Relaxed crystal structures

NaYTiNbO6F (P4122), relaxed in HSE06:
{"group": "P4_122", "cell": {"a": 7.224, "c": 10.208}, "sites": [["Na", "4a", 0, 0.2298, 0], ["Y", "4b", 0.5, 0.2207, 0], ["Ti", "4b", 0.5, 0.7343, 0], ["Nb", "4a", 0, 0.7395, 0], ["O", "4c", 0.0652, 0.0652, 0.375], ["O", "4c", 0.4563, 0.4563, 0.375], ["O", "8d", 0.0513, 0.4523, 0.3673], ["O", "8d", 0.2499, 0.2768, 0.5748], ["F", "4c", 0.748, 0.748, 0.375]]}

CsYTiNbO6F (P21), relaxed in HSE06:
{"group": "P2_1", "cell": {"a": 5.279, "b": 5.375, "c": 11.413, "beta": 89.92}, "sites": [["Cs", "2a", 0.7596, 0, 0.4974], ["Y", "2a", 0.7252, 0.0305, 0.0005], ["Ti", "2a", 0.2499, -0.0157, 0.2017], ["Nb", "2a", 0.7549, 0.4814, 0.2029], ["F", "2a", 0.845, 0.4523, -0.0006], ["O", "2a", 0.4652, 0.2589, 0.1274], ["O", "2a", 0.5351, 0.7548, 0.1281], ["O", "2a", 0.0526, 0.6735, 0.1779], ["O", "2a", 0.9421, 0.1728, 0.1782], ["O", "2a", 0.7055, 0.4982, 0.3538], ["O", "2a", 0.299, -0.0012, 0.345]]}

Cs2Y2OF6 (Immm), relaxed in HSE06:
{"group": "Immm", "cell": {"a": 4.507, "b": 8.946, "c": 22.834}, "sites": [["Cs", "2b", 0.5, 0, 0], ["Cs", "2c", 0.5, 0.5, 0], ["Cs", "4j", 0.5, 0, 0.2319], ["Y", "8l", 0, 0.2502, 0.0938], ["O", "4g", 0, 0.2554, 0], ["F", "8l", 0, 0.2232, 0.1875], ["F", "8l", 0.5, 0.2486, 0.0958], ["F", "4i", 0, 0, 0.0922], ["F", "4j", 0, 0.5, 0.1009]]}

CsYTa2O7 (Pmc21), relaxed in HSE06:
{"group": "Pmc2_1", "cell": {"a": 11.358, "b": 5.327, "c": 5.448}, "sites": [["Cs", "2b", 0.5, 0.7594, 0], ["Y", "2a", 0, 0.7483, 0.0352], ["Ta", "4c", 0.1947, 0.7523, 0.4801], ["O", "2a", 0, 0.8438, 0.441], ["O", "4c", 0.1327, 0.4575, 0.2605], ["O", "4c", 0.1867, 0.9326, 0.1576], ["O", "4c", 0.348, 0.6961, 0.496]]}

CsY2CuTa4O14 (P21/c), relaxed in HSE06:
{"group": "P2_1/c", "cell": {"a": 22.849, "b": 5.317, "c": 5.438, "beta": 90.51}, "sites": [["Cs", "2a", 0, 0, 0], ["Cu", "2d", 0.5, 0.5, 0], ["Y", "4e", 0.2495, 0.4983, 0.4753], ["Ta", "4e", 0.1524, 0.5025, 0.0259], ["Ta", "4e", 0.3458, 0.5028, 0.0338], ["O", "4e", 0.2497, 0.5914, 0.067], ["O", "4e", 0.1829, 0.2928, 0.746], ["O", "4e", 0.315, 0.2913, 0.753], ["O", "4e", 0.1571, 0.8181, 0.8489], ["O", "4e", 0.3411, 0.8153, 0.854], ["O", "4e", 0.076, 0.4508, 0.0069], ["O", "4e", 0.4222, 0.4449, 0.0191]]}

Cs2LiY4CuTa8O28 (P2), relaxed in HSE06:
{"group": "P2", "cell": {"a": 22.014, "b": 5.429, "c": 5.316, "beta": 97.88}, "sites": [["Cs", "1a", 0, 0.0003, 0], ["Cs", "1b", 0, 0.5006, 0.5], ["Cu", "1c", 0.5, 0.0277, 0], ["Li", "1d", 0.5, 0.2646, 0.5], ["Y", "2e", 0.2617, 0.4662, 0.6489], ["Y", "2e", 0.2618, 0.9656, 0.152], ["Ta", "2e", 0.1598, 0.02, 0.5944], ["Ta", "2e", 0.1602, 0.5204, 0.0897], ["Ta", "2e", 0.3631, 0.0235, 0.711], ["Ta", "2e", 0.3636, 0.5183, 0.2065], ["O", "2e", 0.2627, 0.0551, 0.7427], ["O", "2e", 0.2611, 0.5603, 0.0583], ["O", "2e", 0.1921, 0.7392, 0.404], ["O", "2e", 0.1921, 0.2388, 0.3179], ["O", "2e", 0.3323, 0.7429, 0.4815], ["O", "2e", 0.3294, 0.239, 0.3975], ["O", "2e", 0.1644, 0.8446, 0.9134], ["O", "2e", 0.1651, 0.3429, 0.7766], ["O", "2e", 0.3603, 0.8409, 0.0188], ["O", "2e", 0.3563, 0.3426, 0.8862], ["O", "2e", 0.0798, 0.004, 0.4962], ["O", "2e", 0.08, 0.5036, 0.0953], ["O", "2e", 0.4452, 0.0365, 0.7021], ["O", "2e", 0.4413, 0.4705, 0.3145]]}

Cs2NaY4CuTa8O28 (C2), relaxed in HSE06:
{"group": "C2", "cell": {"a": 44.445, "b": 5.436, "c": 5.313, "beta": 89.99}, "sites": [["Cs", "4c", 0.2503, 0.4998, 0.7406], ["Cu", "2a", 0, -0.0018, 0], ["Na", "2b", 0, 0.3432, 0.5], ["Y", "4c", 0.122, 0.466, 0.748], ["Y", "4c", 0.122, 0.9647, 0.2439], ["Ta", "4c", 0.1721, 0.02, 0.7453], ["Ta", "4c", 0.1718, 0.5202, 0.2494], ["Ta", "4c", 0.0728, 0.0212, 0.7399], ["Ta", "4c", 0.0717, 0.5194, 0.2459], ["O", "4c", 0.1216, 0.0563, 0.6552], ["O", "4c", 0.1224, 0.56, 0.3399], ["O", "4c", 0.156, 0.7393, 0.9536], ["O", "4c", 0.156, 0.2389, 0.0394], ["O", "4c", 0.0878, 0.74, 0.9525], ["O", "4c", 0.0883, 0.2399, 0.0375], ["O", "4c", 0.1699, 0.8442, 0.429], ["O", "4c", 0.1696, 0.3421, 0.5652], ["O", "4c", 0.0744, 0.8426, 0.4283], ["O", "4c", 0.0749, 0.3425, 0.5628], ["O", "4c", 0.2112, 0.0035, 0.8018], ["O", "4c", 0.211, 0.5038, 0.1943], ["O", "4c", 0.0331, 0.015, 0.802], ["O", "4c", 0.0328, 0.4916, 0.2031]]}

Cs2KY4CuTa8O28 (C2), relaxed in HSE06:
{"group": "C2", "cell": {"a": 44.452, "b": 5.446, "c": 5.306, "beta": 90.89}, "sites": [["Cs", "4c", 0.25, 0.5, 0.7405], ["Cu", "2a", 0, -0.0406, 0], ["K", "2b", 0, 0.3583, 0.5], ["Y", "4c", 0.122, 0.4653, 0.7333], ["Y", "4c", 0.122, 0.9648, 0.2291], ["Ta", "4c", 0.172, 0.0202, 0.7368], ["Ta", "4c", 0.1718, 0.5202, 0.241], ["Ta", "4c", 0.0724, 0.02, 0.7218], ["Ta", "4c", 0.0721, 0.5211, 0.2209], ["O", "4c", 0.1214, 0.0599, 0.6381], ["O", "4c", 0.1223, 0.5589, 0.3268], ["O", "4c", 0.156, 0.7391, 0.9428], ["O", "4c", 0.1561, 0.2389, 0.0293], ["O", "4c", 0.089, 0.7417, 0.9342], ["O", "4c", 0.0887, 0.24, 0.0169], ["O", "4c", 0.1698, 0.8437, 0.4205], ["O", "4c", 0.1698, 0.3421, 0.5565], ["O", "4c", 0.0742, 0.8405, 0.4109], ["O", "4c", 0.0728, 0.3387, 0.5384], ["O", "4c", 0.2111, 0.0037, 0.7981], ["O", "4c", 0.211, 0.5046, 0.1909], ["O", "4c", 0.0333, -0.0045, 0.8], ["O", "4c", 0.0339, 0.5115, 0.1405]]}

Rb2LiY4CuTa8O28 (C2), relaxed in HSE06:
{"group": "C2", "cell": {"a": 43.084, "b": 5.419, "c": 5.299, "beta": 90.83}, "sites": [["Rb", "4c", 0.2507, 0.4965, 0.2485], ["Cu", "2a", 0, 0.0243, 0], ["Li", "2b", 0, 0.2639, 0.5], ["Y", "4c", 0.1208, 0.4659, 0.2306], ["Y", "4c", 0.1207, 0.9654, 0.727], ["Ta", "4c", 0.1726, 0.0201, 0.2341], ["Ta", "4c", 0.1724, 0.5205, 0.7373], ["Ta", "4c", 0.0693, 0.0235, 0.2198], ["Ta", "4c", 0.069, 0.5183, 0.7242], ["O", "4c", 0.1203, 0.055, 0.1368], ["O", "4c", 0.1211, 0.5601, 0.821], ["O", "4c", 0.156, 0.7387, 0.4393], ["O", "4c", 0.1559, 0.2382, 0.5265], ["O", "4c", 0.085, 0.7421, 0.4328], ["O", "4c", 0.0864, 0.2383, 0.5169], ["O", "4c", 0.1704, 0.8454, 0.9156], ["O", "4c", 0.17, 0.3435, 0.0544], ["O", "4c", 0.0708, 0.8417, 0.9092], ["O", "4c", 0.0727, 0.3434, 0.0421], ["O", "4c", 0.2129, 0.0032, 0.2962], ["O", "4c", 0.2128, 0.5025, 0.6854], ["O", "4c", 0.0277, 0.0351, 0.2708], ["O", "4c", 0.0297, 0.4709, 0.6556]]}
